Relaxed structures: Fm-3m LaBi(100) on Pbcn CaB2O4(101)

8 cells of LaBi(100) on 3 of CaB2O4(101), with [010] along [010]; the film is strained by −1.0% and −3.2% in the plane and +0.5% along its normal. The learned potential PET-MAD placed the film on the substrate, for up to three pairs of terminations. DFT then relaxed up to 6 Å on each side of the interface, with the rest of the substrate held and the rest of the film rigid, and the same atoms of each slab alone.

The interface (84 B, 32 Bi, 42 Ca, 32 La and 168 O atoms), relaxed in r2SCAN+rVV10:
358
Lattice="12.8292 0 0 0 13.1272 0 0 0 44.8" pbc="T T F"
O 3.662 6.215 6.817
O 7.939 6.215 6.817
O 12.215 6.215 6.817
B 0.723 5.918 7.031
B 5 5.918 7.031
B 9.276 5.918 7.031
O 1.166 4.683 7.112
O 5.442 4.683 7.112
O 9.719 4.683 7.112
O 1.518 7.074 7.247
O 5.795 7.074 7.247
O 10.071 7.074 7.247
B 2.885 7.028 7.576
B 7.161 7.028 7.576
B 11.438 7.028 7.576
O 3.317 10.489 7.883
O 7.594 10.489 7.883
O 11.87 10.489 7.883
Ca 0.979 9.235 8.195
Ca 5.255 9.235 8.195
Ca 9.532 9.235 8.195
Ca 1.176 2.989 8.378
Ca 5.452 2.989 8.378
Ca 9.729 2.989 8.378
B 2.902 11.543 8.53
B 7.178 11.543 8.53
B 11.455 11.543 8.53
O 3.294 7.836 8.575
O 7.57 7.836 8.575
O 11.847 7.836 8.575
O 1.512 11.686 8.738
O 5.789 11.686 8.738
O 10.065 11.686 8.738
O 3.654 12.578 9.123
O 7.93 12.578 9.123
O 12.206 12.578 9.123
B 0.756 12.793 9.056
B 5.033 12.793 9.056
B 9.309 12.793 9.056
O 1.196 0.895 9.337
O 5.473 0.895 9.337
O 9.749 0.895 9.337
O 3.216 3.162 9.414
O 7.492 3.162 9.414
O 11.769 3.162 9.414
B 3.607 4.308 9.984
B 7.883 4.308 9.984
B 12.16 4.308 9.984
O 0.71 4.459 10.11
O 4.987 4.459 10.11
O 9.263 4.459 10.11
O 2.848 5.352 10.451
O 7.125 5.352 10.451
O 11.401 5.352 10.451
O 0.983 9.19 10.483
O 5.26 9.19 10.483
O 9.536 9.19 10.483
B 1.469 5.499 10.624
B 5.746 5.499 10.624
B 10.022 5.499 10.624
Ca 3.1 1.228 10.805
Ca 7.377 1.228 10.805
Ca 11.653 1.228 10.805
Ca 3.302 7.852 10.831
Ca 7.579 7.852 10.831
Ca 11.855 7.852 10.831
B 1.421 10.18 11.236
B 5.697 10.18 11.236
B 9.974 10.18 11.236
O 1.035 6.563 11.261
O 5.311 6.563 11.261
O 9.588 6.563 11.261
O 2.803 10.267 11.456
O 7.079 10.267 11.456
O 11.356 10.267 11.456
O 0.665 11.145 11.895
O 4.941 11.145 11.895
O 9.218 11.145 11.895
B 3.558 11.356 11.85
B 7.835 11.356 11.85
B 12.111 11.356 11.85
O 1.146 1.693 12.125
O 5.422 1.693 12.125
O 9.699 1.693 12.125
O 3.12 12.551 12.224
O 7.396 12.551 12.224
O 11.672 12.551 12.224
O 3.605 3.088 12.526
O 7.882 3.088 12.526
O 12.158 3.088 12.526
B 0.715 2.87 12.56
B 4.992 2.87 12.56
B 9.268 2.87 12.56
O 1.467 3.96 12.985
O 5.743 3.96 12.985
O 10.02 3.96 12.985
B 2.853 4.056 13.183
B 7.13 4.056 13.183
B 11.406 4.056 13.183
O 3.289 7.718 13.174
O 7.565 7.718 13.174
O 11.842 7.718 13.174
Ca 0.975 6.386 13.554
Ca 5.252 6.386 13.554
Ca 9.528 6.386 13.554
Ca 1.163 12.95 13.554
Ca 5.439 12.95 13.554
Ca 9.716 12.95 13.554
O 3.289 5.054 13.935
O 7.565 5.054 13.935
O 11.842 5.054 13.935
B 2.853 8.716 13.925
B 7.13 8.716 13.925
B 11.406 8.716 13.925
O 1.467 8.812 14.124
O 5.743 8.812 14.124
O 10.02 8.812 14.124
B 0.715 9.903 14.549
B 4.992 9.903 14.549
B 9.268 9.903 14.549
O 3.605 9.684 14.582
O 7.882 9.684 14.582
O 12.158 9.684 14.582
O 3.126 0.265 14.867
O 7.402 0.265 14.867
O 11.678 0.265 14.867
O 1.151 11.088 14.944
O 5.427 11.088 14.944
O 9.704 11.088 14.944
O 0.671 1.669 15.229
O 4.948 1.669 15.229
O 9.224 1.669 15.229
B 3.561 1.45 15.262
B 7.838 1.45 15.262
B 12.114 1.45 15.262
O 2.809 2.541 15.687
O 7.086 2.541 15.687
O 11.362 2.541 15.687
B 1.423 2.637 15.885
B 5.699 2.637 15.885
B 9.976 2.637 15.885
O 0.988 6.299 15.875
O 5.264 6.299 15.875
O 9.54 6.299 15.875
Ca 3.301 4.967 16.256
Ca 7.577 4.967 16.256
Ca 11.854 4.967 16.256
Ca 3.114 11.531 16.256
Ca 7.39 11.531 16.256
Ca 11.666 11.531 16.256
O 0.988 3.635 16.637
O 5.264 3.635 16.637
O 9.54 3.635 16.637
B 1.423 7.297 16.627
B 5.699 7.297 16.627
B 9.976 7.297 16.627
O 2.809 7.393 16.826
O 7.086 7.393 16.826
O 11.362 7.393 16.826
O 0.671 8.265 17.284
O 4.948 8.265 17.284
O 9.224 8.265 17.284
B 3.561 8.483 17.25
B 7.838 8.483 17.25
B 12.114 8.483 17.25
O 3.126 9.669 17.646
O 7.402 9.669 17.646
O 11.678 9.669 17.646
O 1.151 11.973 17.569
O 5.427 11.973 17.569
O 9.704 11.973 17.569
O 3.605 0.25 17.93
O 7.882 0.25 17.93
O 12.158 0.25 17.93
B 0.715 0.031 17.964
B 4.992 0.031 17.964
B 9.268 0.031 17.964
O 1.467 1.122 18.389
O 5.743 1.122 18.389
O 10.02 1.122 18.389
B 2.853 1.218 18.587
B 7.13 1.218 18.587
B 11.406 1.218 18.587
O 3.289 4.88 18.578
O 7.565 4.88 18.578
O 11.842 4.88 18.578
Ca 0.975 3.548 18.958
Ca 5.252 3.548 18.958
Ca 9.528 3.548 18.958
Ca 1.163 10.111 18.958
Ca 5.439 10.111 18.958
Ca 9.716 10.111 18.958
O 3.289 2.216 19.339
O 7.565 2.216 19.339
O 11.842 2.216 19.339
B 2.853 5.878 19.329
B 7.13 5.878 19.329
B 11.406 5.878 19.329
O 1.467 5.974 19.528
O 5.743 5.974 19.528
O 10.02 5.974 19.528
O 3.605 6.846 19.986
O 7.882 6.846 19.986
O 12.158 6.846 19.986
B 0.715 7.064 19.953
B 4.992 7.064 19.953
B 9.268 7.064 19.953
O 9.708 8.247 20.344
O 3.087 10.512 20.304
O 7.351 10.526 20.349
O 11.632 10.523 20.285
O 1.149 8.242 20.374
O 5.416 8.25 20.383
B 3.525 11.712 20.648
B 12.07 11.725 20.621
O 0.627 11.936 20.583
O 4.91 11.925 20.601
O 9.159 11.979 20.554
B 7.784 11.736 20.676
O 2.768 12.817 21.004
O 11.314 12.832 20.978
O 7.025 12.819 21.108
B 1.389 12.898 21.236
B 9.933 12.919 21.221
O 1.029 3.422 21.279
O 5.311 3.371 21.315
O 9.568 3.441 21.267
B 5.64 12.853 21.337
Ca 11.861 2.086 21.614
Ca 11.662 8.645 21.641
Ca 3.313 2.072 21.676
Ca 7.566 2.113 21.691
Ca 3.181 8.695 21.698
Ca 7.334 8.666 21.727
B 5.722 4.517 21.854
O 0.959 0.755 22.005
O 9.514 0.778 21.997
B 1.474 4.449 21.978
B 10.004 4.48 21.954
O 7.107 4.634 22.055
O 11.392 4.619 22.12
O 4.96 5.66 22.086
O 5.15 0.617 22.178
O 2.859 4.557 22.178
B 3.631 5.667 22.503
O 0.717 5.468 22.555
O 9.247 5.484 22.552
B 7.854 5.65 22.606
B 12.158 5.646 22.646
O 9.744 8.957 23.003
O 3.22 6.779 23.131
O 1.306 9.05 23.063
O 7.445 6.785 23.184
O 11.76 6.794 23.209
O 5.464 9.071 23.253
B 9.32 10.175 23.306
O 12.243 10.392 23.254
B 0.798 10.239 23.359
O 7.939 10.379 23.418
O 3.76 10.657 23.443
O 10.076 11.316 23.418
B 5.106 10.291 23.644
O 1.52 11.366 23.722
B 11.443 11.448 23.705
O 11.795 1.952 23.899
O 7.359 1.612 24.003
O 3.228 1.787 23.989
Ca 5.401 6.921 24.246
O 5.936 11.297 24.175
B 2.849 11.413 24.172
Ca 0.875 0.6 24.301
Ca 9.662 0.597 24.276
Ca 1.232 7.125 24.253
Ca 9.695 7.102 24.305
B 7.352 11.266 24.32
O 11.804 12.546 24.303
B 11.338 3.079 24.433
O 9.939 3.174 24.448
O 5.28 4.752 24.377
Ca 5.081 0.421 24.487
B 2.753 2.783 24.745
O 1.365 2.973 24.713
B 7.029 2.641 24.774
O 7.73 3.791 25.002
B 9.07 4.09 25.031
O 12.115 4.095 24.951
B 4.881 3.758 25.1
B 0.671 4.132 25.072
O 8.021 12.05 25.162
O 3.113 12.271 25.156
O 5.716 2.62 25.397
O 3.538 3.627 25.504
O 1.308 5.237 25.454
O 9.437 5.265 25.549
Bi 2.444 8.615 27.105
Bi 8.829 8.664 27.358
La 2.404 5.277 27.591
La 2.446 11.923 27.608
La 8.739 11.937 27.552
Bi 12.023 11.982 27.7
Bi 8.83 2.052 27.799
La 8.862 5.411 27.858
Bi 5.627 5.526 27.855
Bi 5.592 12.031 27.876
Bi 2.34 1.965 27.997
La 5.591 2.172 28.016
La 5.605 8.731 28.007
La 12.065 8.707 27.976
La 12.01 2.131 28.076
Bi 12.044 5.49 28.053
La 8.837 8.669 31.143
Bi 2.411 11.891 31.141
Bi 8.828 11.918 31.116
La 12.036 11.946 31.12
La 2.411 2.084 31.224
Bi 5.622 2.119 31.247
La 8.822 2.084 31.173
Bi 2.425 5.381 31.154
La 5.614 5.393 31.174
Bi 8.823 5.389 31.233
La 12.048 5.389 31.238
La 2.415 8.643 31.17
Bi 5.624 8.681 31.202
Bi 12.042 8.681 31.197
La 5.618 11.964 31.171
Bi 12.026 2.096 31.258
Bi 2.412 2.099 34.495
La 5.62 2.102 34.53
Bi 8.827 2.099 34.495
La 12.035 2.102 34.53
La 2.413 5.383 34.53
Bi 5.619 5.381 34.495
La 8.828 5.383 34.53
Bi 12.034 5.381 34.495
Bi 2.412 8.663 34.495
La 5.62 8.665 34.53
Bi 8.827 8.663 34.495
La 12.035 8.665 34.53
La 2.413 11.947 34.53
Bi 5.619 11.945 34.495
La 8.828 11.947 34.53
Bi 12.034 11.945 34.495
La 2.413 2.104 37.71
La 8.828 2.104 37.71
La 5.62 5.386 37.71
La 12.035 5.386 37.71
La 2.413 8.668 37.71
La 8.828 8.668 37.71
La 5.62 11.949 37.71
La 12.035 11.949 37.71
Bi 5.621 2.104 37.846
Bi 12.036 2.104 37.846
Bi 2.414 5.386 37.846
Bi 8.828 5.386 37.846
Bi 5.621 8.667 37.846
Bi 12.036 8.667 37.846
Bi 2.414 11.949 37.846
Bi 8.828 11.949 37.846

The strained slab of Fm-3m LaBi(100) alone (32 Bi and 32 La atoms), relaxed in r2SCAN+rVV10:
64
Lattice="12.8292 0 0 0 13.1272 0 0 0 23.04" pbc="T T F"
Bi 2.484 2.013 6.474
Bi 8.899 2.013 6.474
Bi 5.691 5.295 6.475
Bi 12.106 5.295 6.475
Bi 2.484 8.577 6.474
Bi 8.899 8.577 6.474
Bi 5.691 11.858 6.475
Bi 12.106 11.858 6.475
La 5.691 2.013 6.637
La 12.106 2.013 6.637
La 2.484 5.295 6.637
La 8.899 5.295 6.637
La 5.691 8.576 6.637
La 12.106 8.576 6.637
La 2.484 11.858 6.637
La 8.899 11.858 6.637
La 2.484 2.012 9.854
Bi 5.691 2.012 9.888
La 8.898 2.012 9.854
Bi 12.105 2.011 9.888
Bi 2.483 5.293 9.888
La 5.691 5.294 9.855
Bi 8.898 5.293 9.888
La 12.105 5.294 9.855
La 2.483 8.576 9.854
Bi 5.691 8.575 9.888
La 8.898 8.576 9.854
Bi 12.105 8.575 9.888
Bi 2.483 11.857 9.888
La 5.691 11.857 9.855
Bi 8.898 11.857 9.888
La 12.106 11.857 9.855
Bi 2.483 2.009 13.173
La 5.691 2.011 13.208
Bi 8.897 2.009 13.173
La 12.106 2.011 13.208
La 2.484 5.293 13.208
Bi 5.69 5.29 13.173
La 8.899 5.293 13.208
Bi 12.105 5.29 13.173
Bi 2.483 8.572 13.173
La 5.691 8.574 13.208
Bi 8.897 8.572 13.173
La 12.106 8.574 13.208
La 2.484 11.856 13.208
Bi 5.69 11.854 13.173
La 8.899 11.856 13.208
Bi 12.105 11.854 13.173
La 2.484 2.013 16.388
La 8.898 2.013 16.388
La 5.691 5.295 16.388
La 12.105 5.295 16.388
La 2.484 8.577 16.388
La 8.898 8.577 16.388
La 5.691 11.859 16.388
La 12.105 11.859 16.388
Bi 5.692 2.013 16.523
Bi 12.106 2.013 16.523
Bi 2.484 5.295 16.523
Bi 8.899 5.295 16.523
Bi 5.692 8.577 16.523
Bi 12.106 8.577 16.523
Bi 2.484 11.858 16.523
Bi 8.899 11.858 16.523
